Relaxed point defects in HgBe2CuGaTe5 (P21)

Each is one defect in a periodic cell, named by the atoms that it adds and removes. Nearby atoms may have rearranged, and its site needn't be the most stable one. Unless it was free, the lattice is the bulk crystal's, which may come from another functional.

One interstitial H atom (Be16Cu8Ga8HHg8Te40, charge +1), loosely relaxed in r2SCAN+rVV10:
81
Lattice="8.4037 -6.9256 0.0392 8.4037 6.9256 0.0392 -2.042 0 18.0607" pbc="T T T"
Be 6.224 -3.453 1.195
Hg 10.592 -3.36 1.171
Te 2.162 -0.598 1.235
Be 6.216 3.481 1.201
Hg 10.597 3.548 1.2
Te 10.566 -0.588 1.273
Te 6.288 -0.986 1.444
Te 14.696 -0.984 1.487
Te 8.205 -4.46 2.16
Te 8.18 2.451 2.197
Be -0.043 0.032 2.316
Be 8.359 0.004 2.372
Be 4.269 -0.014 2.451
Be 12.676 -0.005 2.486
Te 4.377 2.477 2.513
Te 12.799 2.477 2.569
Hg 8.383 -3.401 4.729
Te 4.146 -0.995 4.697
Te 12.559 -0.976 4.732
Te 8.515 -0.613 4.738
Hg 8.621 3.656 4.652
Te 8.506 6.392 4.747
Be 4.299 -3.471 4.794
Be 4.254 3.484 4.759
Ga 6.246 -0.049 5.94
Te 10.725 -4.309 6.017
Cu 10.626 0.041 5.995
Ga 14.628 0.037 5.989
Cu 2.244 0.079 5.964
Te 6.188 2.637 6.004
Te 10.747 2.575 6.042
Te 6.141 -4.266 6.14
H 5.308 2.663 7.659
Te 2.067 -0.789 8.32
Te 10.475 -0.788 8.366
Cu 6.291 -3.373 8.51
Ga 10.551 -3.41 8.495
Te 6.383 -0.827 8.462
Te 14.777 -0.835 8.491
Cu 6.289 3.54 8.534
Ga 10.587 3.516 8.507
Ga 4.167 0.006 9.646
Cu 0.058 0.079 9.575
Cu 8.469 0.079 9.622
Te 8.367 -4.308 9.672
Ga 12.569 0.046 9.678
Te 8.385 2.615 9.675
Te 4.282 -4.253 9.764
Te 4.247 2.661 9.809
Te 0.229 -0.805 11.945
Te 8.635 -0.81 11.987
Cu 4.124 -3.397 12.131
Te 4.056 -0.857 12.127
Ga 8.501 -3.429 12.181
Te 12.46 -0.822 12.16
Ga 8.502 3.507 12.188
Cu 4.147 3.58 12.181
Be 2.072 0.008 13.285
Be 10.469 0.014 13.329
Te 6.241 -4.061 13.382
Hg 6.399 0.07 13.381
Hg 14.808 0.084 13.424
Te 2.199 2.484 13.362
Te 10.587 2.486 13.415
Te 6.253 2.857 13.392
Te 1.934 -0.983 15.547
Te 10.337 -0.983 15.588
Be 10.483 -3.467 15.656
Be 10.472 3.456 15.663
Be 6.384 -3.445 15.751
Be 6.383 3.484 15.76
Te 6.531 5.917 15.949
Te 6.531 -1.011 15.951
Te 8.464 -4.457 16.656
Te 8.452 2.472 16.676
Te 4.171 -4.056 16.844
Be 0.106 0.002 16.875
Be 8.507 0.004 16.914
Hg 4.127 0.092 16.906
Hg 12.531 0.095 16.946
Te 4.174 2.868 16.852

One interstitial H atom (Be16Cu8Ga8HHg8Te40, charge -1), loosely relaxed in r2SCAN+rVV10:
81
Lattice="8.4037 -6.9256 0.0392 8.4037 6.9256 0.0392 -2.042 0 18.0607" pbc="T T T"
Be 6.243 -3.449 1.227
Hg 10.601 -3.377 1.236
Be 6.247 3.471 1.221
Hg 10.612 3.562 1.23
Te 2.171 -0.583 1.257
Te 10.589 -0.59 1.268
Te 6.296 -0.981 1.46
Te 14.687 -0.981 1.481
Te 8.203 -4.452 2.226
Te 8.217 2.467 2.204
Be -0.056 0.034 2.314
Be 8.383 0.029 2.343
Be 4.282 -0.009 2.494
Be 12.681 -0.009 2.52
Te 4.411 2.48 2.553
Te 12.81 2.484 2.596
Te 4.183 -0.962 4.747
Te 8.561 -0.581 4.688
Te 8.481 6.33 4.694
Be 4.291 -3.435 4.822
Hg 8.394 -3.356 4.818
Te 12.578 -0.997 4.761
Be 4.289 3.443 4.833
Hg 8.377 3.55 4.797
Cu 2.153 0.017 5.94
Te 10.697 -4.338 6.034
Ga 6.335 0.022 5.967
Ga 14.66 0.039 5.998
Cu 10.648 0.074 5.994
Te 10.724 2.611 6.025
Te 6.127 -4.264 6.159
Te 6.162 2.664 6.161
H 4.269 1.059 7.209
Te 1.978 -0.841 8.327
Te 6.49 -0.894 8.448
Te 10.483 -0.765 8.368
Ga 10.644 -3.389 8.527
Te 14.796 -0.82 8.507
Ga 10.604 3.493 8.524
Cu 6.278 3.564 8.544
Cu 6.314 -3.428 8.55
Ga 4.241 0.406 8.659
Cu 0.048 0.097 9.648
Te 8.423 -4.292 9.706
Cu 8.5 0.103 9.672
Ga 12.587 0.077 9.67
Te 8.38 2.635 9.698
Te 4.292 -4.229 9.832
Te 4.297 2.73 9.872
Te 3.951 -0.758 11.931
Te 0.229 -0.796 12.01
Te 8.61 -0.777 12.047
Ga 8.526 -3.402 12.213
Cu 4.126 -3.259 12.196
Te 12.444 -0.824 12.164
Ga 8.505 3.507 12.215
Cu 4.146 3.572 12.253
Be 2.141 -0.023 13.308
Hg 6.18 -0.015 13.278
Be 10.471 0.041 13.341
Te 6.242 -4.023 13.404
Hg 14.777 0.119 13.399
Te 2.191 2.481 13.425
Te 10.615 2.51 13.438
Te 6.269 2.833 13.431
Te 1.946 -0.974 15.588
Te 10.357 -0.967 15.602
Be 10.483 -3.46 15.687
Be 10.49 3.47 15.684
Be 6.4 -3.416 15.772
Be 6.401 3.492 15.77
Te 6.559 -0.984 15.925
Te 6.545 5.931 15.945
Te 8.464 -4.445 16.698
Te 8.476 2.485 16.698
Te 4.191 -4.039 16.872
Be 0.115 0.007 16.897
Be 8.523 0.016 16.916
Hg 4.165 0.088 16.911
Hg 12.556 0.107 16.947
Te 4.186 2.877 16.872

One interstitial H atom (Be16Cu8Ga8HHg8Te40, atomic moments summing to 0.6 μB), relaxed in r2SCAN+rVV10:
81
Lattice="8.4037 -6.9256 0.0392 8.4037 6.9256 0.0392 -2.042 0 18.0607" pbc="T T T"
Be 6.257 -3.454 1.198
Hg 10.628 -3.376 1.213
Te 2.193 -0.584 1.24
Be 6.253 3.474 1.181
Hg 10.679 3.571 1.175
Te 10.612 -0.595 1.258
Te 6.318 -0.988 1.438
Te 14.731 -0.985 1.483
Te 8.255 2.432 2.05
Te 8.227 -4.45 2.192
Be -0.014 0.041 2.336
Be 8.407 0.011 2.33
Be 4.307 -0.009 2.462
Be 12.711 -0.005 2.488
Te 4.433 2.48 2.522
Te 12.836 2.481 2.575
Hg 8.531 3.592 4.563
Te 4.208 -0.97 4.71
Te 12.597 -0.966 4.732
Te 0.155 -0.555 4.7
Te 8.564 -0.585 4.702
Be 4.334 -3.45 4.808
Hg 8.439 -3.37 4.78
Be 4.336 3.493 4.776
Ga 6.311 0.055 5.92
Te 10.791 -4.301 6.028
Ga 14.684 0.023 5.997
Cu 2.281 0.086 5.963
Cu 10.667 0.082 5.986
Te 10.746 2.622 5.995
Te 6.288 2.709 5.974
Te 6.177 -4.266 6.144
H 5.282 2.126 7.869
Te 2.051 -0.773 8.323
Te 6.334 -0.777 8.45
Te 10.437 -0.773 8.351
Ga 10.546 -3.402 8.507
Cu 6.253 -3.327 8.507
Te 14.72 -0.927 8.493
Cu 6.087 3.391 8.458
Ga 10.54 3.521 8.475
Cu -0.005 0.063 9.545
Cu 8.433 0.112 9.61
Te 8.31 2.647 9.645
Te 8.324 -4.306 9.652
Te 4.246 -4.237 9.749
Ga 4.134 0.054 9.682
Ga 12.543 0.055 9.663
Te 4.131 2.685 9.956
Te 0.214 -0.798 11.935
Te 8.62 -0.805 11.974
Cu 4.105 -3.393 12.122
Ga 8.477 -3.43 12.163
Te 4.022 -0.855 12.154
Te 12.441 -0.798 12.17
Ga 8.472 3.505 12.161
Cu 4.078 3.617 12.297
Be 2.044 0.007 13.303
Be 10.448 0.024 13.324
Te 6.222 -4.049 13.382
Hg 6.376 0.068 13.362
Hg 14.8 0.095 13.418
Te 2.133 2.48 13.412
Te 10.564 2.493 13.399
Te 6.232 2.86 13.399
Te 1.931 -0.981 15.559
Te 10.338 -0.978 15.583
Be 10.472 3.457 15.647
Be 10.447 -3.464 15.678
Be 6.378 -3.437 15.751
Be 6.389 3.485 15.756
Te 6.538 -1.003 15.944
Te 6.538 5.918 15.948
Te 8.439 -4.453 16.683
Te 8.466 2.472 16.658
Te 4.173 -4.053 16.84
Te 4.163 2.878 16.832
Be 0.107 0.007 16.886
Be 8.52 0.006 16.91
Hg 4.136 0.098 16.907
Hg 12.538 0.091 16.948
